Relaxed structures: P4/nmm TaMoN(001) on Pnma CaSc2O4(001)

3 cells of TaMoN(001) on 1 of CaSc2O4(001), with [100] along [010]; the film is strained by +2.2% and +2.2% in the plane and −1.2% along its normal. The learned potential PET-MAD placed the film on the substrate, for up to three pairs of terminations. DFT then relaxed up to 6 Å on each side of the interface, with the rest of the substrate held and the rest of the film rigid, and the same atoms of each slab alone.

The interface (8 Ca, 12 Mo, 12 N, 32 O, 16 Sc and 12 Ta atoms), relaxed in r2SCAN+rVV10:
92
Lattice="3.1395 0 0 0 9.4215 0 0 0 50.4" pbc="T T F"
O 2.358 0.22 7.136
O 0.786 6.764 7.717
Ca 2.357 2.308 7.893
Sc 0.788 8.822 8.048
O 0.786 4.053 8.247
Sc 2.356 5.635 8.194
O 0.786 1.339 9.242
O 2.355 8.338 9.666
O 2.356 5.462 10.186
Sc 2.356 0.749 10.589
Sc 0.787 4.044 10.597
Ca 0.785 7.195 10.981
O 2.355 2.816 11.275
O 0.786 0.238 11.8
O 0.785 4.907 12.489
O 2.355 7.46 12.971
Ca 0.785 2.409 13.187
Sc 0.785 8.754 13.642
Sc 2.355 5.465 13.698
O 2.355 0.754 14.042
O 2.355 3.539 14.626
O 0.785 5.883 15.148
O 0.785 8.667 15.731
Sc 2.355 0.668 16.132
Sc 0.785 3.957 16.076
Ca 2.355 7.013 16.587
O 0.785 1.962 16.803
O 2.355 4.515 17.285
O 2.355 9.226 18.04
O 0.785 6.673 18.523
Ca 2.355 2.302 18.739
Sc 2.355 5.378 19.193
Sc 0.785 8.667 19.25
O 0.785 3.956 19.594
O 0.785 1.172 20.177
O 2.355 8.25 20.7
O 2.355 5.465 21.283
Sc 2.355 0.754 21.627
Sc 0.785 4.043 21.684
Ca 0.785 7.119 22.138
O 2.355 2.749 22.354
O 0.785 0.196 22.837
O 0.836 4.936 23.508
O 2.323 7.517 24.071
Ca 0.801 2.421 24.3
Sc 2.419 5.46 24.703
Sc 0.693 8.779 24.76
O 2.235 0.714 25.259
O 2.436 3.567 25.63
O 0.876 5.95 26.036
O 0.578 8.711 27.096
Sc 1.132 3.986 27.188
Sc 2.074 0.74 27.386
Ca 2.278 6.976 27.42
O 0.469 2.059 27.783
O 2.779 4.933 28.05
N 1.816 0.437 29.678
N 1.697 6.801 29.776
N 1.665 3.571 29.87
Ta 0.204 2.055 30.061
Ta 3.135 5.123 30.111
Ta 0.239 8.342 30.17
Mo 1.716 0.473 31.889
Mo 1.698 6.739 31.937
Mo 1.685 3.588 31.977
Mo 0.126 2.017 33.403
Mo 0.127 5.176 33.409
Mo 0.128 8.315 33.395
Ta 1.696 0.459 35.225
Ta 1.696 3.599 35.225
Ta 1.696 6.74 35.225
N 0.126 2.029 35.561
N 0.126 5.17 35.561
N 0.126 8.31 35.561
N 1.696 0.459 37.449
N 1.696 3.599 37.449
N 1.696 6.74 37.449
Ta 0.126 2.029 37.787
Ta 0.126 5.17 37.787
Ta 0.126 8.31 37.787
Mo 1.689 0.454 39.608
Mo 1.689 3.595 39.608
Mo 1.689 6.735 39.608
Mo 0.122 2.024 41.068
Mo 0.122 5.165 41.068
Mo 0.122 8.305 41.068
Ta 1.693 0.452 42.867
Ta 1.693 3.592 42.867
Ta 1.693 6.733 42.867
N 0.122 2.022 43.233
N 0.122 5.163 43.233
N 0.122 8.303 43.233

The strained slab of P4/nmm TaMoN(001) alone (12 Mo, 12 N and 12 Ta atoms), relaxed in r2SCAN+rVV10:
36
Lattice="3.1395 0 0 0 9.4215 0 0 0 26.88" pbc="T T F"
N 1.686 0.451 6.71
N 1.686 3.592 6.71
N 1.686 6.732 6.71
Ta 0.117 2.022 7.088
Ta 0.118 5.163 7.088
Ta 0.119 8.303 7.088
Mo 1.684 0.451 8.877
Mo 1.684 3.592 8.877
Mo 1.684 6.732 8.877
Mo 0.115 2.022 10.341
Mo 0.115 5.163 10.341
Mo 0.115 8.303 10.341
Ta 1.686 0.453 12.16
Ta 1.686 3.594 12.16
Ta 1.686 6.734 12.16
N 0.116 2.023 12.496
N 0.116 5.164 12.496
N 0.116 8.304 12.496
N 1.686 0.453 14.384
N 1.686 3.594 14.384
N 1.686 6.734 14.384
Ta 0.116 2.023 14.722
Ta 0.116 5.164 14.722
Ta 0.116 8.304 14.722
Mo 1.679 0.449 16.543
Mo 1.679 3.589 16.543
Mo 1.679 6.73 16.543
Mo 0.111 2.019 18.003
Mo 0.111 5.159 18.003
Mo 0.111 8.3 18.003
Ta 1.683 0.446 19.802
Ta 1.683 3.587 19.802
Ta 1.683 6.727 19.802
N 0.112 2.017 20.168
N 0.112 5.157 20.168
N 0.112 8.298 20.168
